Relaxed point defects in HfGe (Fm-3m)

Each is one defect in a periodic cell, named by the atoms that it adds and removes. Nearby atoms may have rearranged, and its site needn't be the most stable one. Unless it was free, the lattice is the bulk crystal's, which may come from another functional.

One Hf vacancy (Ge27Hf26), relaxed in r2SCAN:
53
Lattice="-8.125 0 8.125 0 -8.125 8.125 16.2501 16.2501 -16.2501" pbc="T T T"
Ge 13.543 13.543 -13.543
Hf 10.832 10.832 -10.832
Ge 13.543 10.832 -10.832
Ge 10.832 13.543 -10.832
Ge 8.125 8.125 -8.125
Hf 10.861 8.125 -8.125
Ge 13.625 8.125 -8.125
Ge 10.833 10.833 -8.125
Hf 8.125 10.861 -8.125
Ge 8.125 13.625 -8.125
Hf 5.418 5.418 -5.418
Ge 8.125 5.417 -5.417
Hf 10.832 5.418 -5.418
Ge 5.417 8.125 -5.417
Hf 8.125 8.125 -5.39
Ge 10.833 8.125 -5.417
Hf 5.418 10.832 -5.418
Ge 8.125 10.833 -5.417
Hf 10.832 10.832 -5.418
Ge 2.707 2.707 -2.707
Hf 5.418 2.707 -2.707
Ge 8.125 2.708 -2.708
Hf 2.707 5.418 -2.707
Ge 5.418 5.418 -2.707
Hf 8.125 5.428 -2.697
Ge 2.708 8.125 -2.708
Hf 5.428 8.125 -2.697
Ge 8.125 8.125 -2.625
Ge 2.625 0 0
Hf 5.39 0 0
Ge 0 2.625 0
Hf 2.697 2.697 0
Ge 5.417 2.708 0
Hf 0 5.39 0
Ge 2.708 5.417 0
Hf 5.428 5.428 0
Ge 0 0 2.625
Hf 0 -2.697 2.697
Ge 2.707 -2.707 2.707
Hf -2.697 0 2.697
Hf 2.697 0 2.697
Ge -2.707 2.707 2.707
Hf 0 2.697 2.697
Ge 2.707 2.707 2.707
Hf 0 -5.428 5.428
Hf -2.707 -2.707 5.418
Ge 0 -2.708 5.417
Hf -5.428 0 5.428
Ge -2.708 0 5.417
Hf 0 0 5.39
Hf -2.697 -5.428 8.125
Hf -5.428 -2.697 8.125
Ge -2.708 -2.708 8.125
